Relaxed crystal structures

KAgP2O6 (P21/c), relaxed in HSE06:
{"group": "P2_1/c", "cell": {"a": 6.131, "b": 13.242, "c": 7.599, "beta": 93.89}, "sites": [["K", "4e", 0.1947, 0.1696, 0.2706], ["Ag", "4e", 0.3152, 0.0292, 0.7013], ["P", "4e", 0.1874, 0.6313, 0.8465], ["P", "4e", 0.3467, 0.6749, 0.4936], ["O", "4e", 0.0373, 0.1483, 0.5964], ["O", "4e", 0.1811, 0.6727, 0.648], ["O", "4e", 0.2367, 0.6225, 0.3391], ["O", "4e", 0.2884, 0.5292, 0.8592], ["O", "4e", 0.3565, 0.7058, 0.9519], ["O", "4e", 0.427, 0.1486, 0.9408]]}

Ag3PO4 (P-43n), relaxed in HSE06:
{"group": "P-43n", "cell": {"a": 6.067}, "sites": [["Ag", "6c", 0.25, 0.5, 0], ["P", "2a", 0, 0, 0], ["O", "8e", 0.1473, 0.1473, 0.1473]]}

Ag2PbP2O7 (P-1), relaxed in HSE06:
{"group": "P-1", "cell": {"a": 5.517, "b": 7.046, "c": 10.487, "alpha": 107.82, "beta": 92.44, "gamma": 112.22}, "sites": [["Ag", "2i", 0.0784, 0.2764, 0.0323], ["Ag", "2i", 0.3146, 0.5899, 0.8006], ["Pb", "2i", 0.1472, 0.1194, 0.3593], ["P", "2i", 0.3022, 0.6593, 0.3554], ["P", "2i", 0.5068, 0.8699, 0.1568], ["O", "2i", 0.0624, 0.7103, 0.3332], ["O", "2i", 0.2489, 0.4212, 0.2737], ["O", "2i", 0.2075, 0.0443, 0.866], ["O", "2i", 0.3144, 0.6687, 0.0419], ["O", "2i", 0.42, 0.7257, 0.5021], ["O", "2i", 0.4054, 0.051, 0.1972], ["O", "2i", 0.468, 0.197, 0.7103]]}

Ag2Mo2O7 (P-1), relaxed in HSE06:
{"group": "P-1", "cell": {"a": 6.036, "b": 7.702, "c": 7.7, "alpha": 117.19, "beta": 91.74, "gamma": 95.65}, "sites": [["Ag", "2i", 0.3814, 0.2548, 0.25], ["Ag", "2i", 0.1059, 0.748, 0.5253], ["Mo", "2i", 0.1402, 0.6902, -0.0121], ["Mo", "2i", 0.4014, 0.2847, 0.7648], ["O", "2i", 0.1222, 0.3707, 0.9115], ["O", "2i", 0.0341, 0.6349, 0.7548], ["O", "2i", 0.3318, 0.0483, 0.7262], ["O", "2i", 0.2995, 0.2866, 0.5528], ["O", "2i", 0.3037, 0.6989, 0.2571], ["O", "2i", 0.1838, 0.9394, 0.1049], ["O", "2i", 0.5622, 0.3822, 0.0737]]}
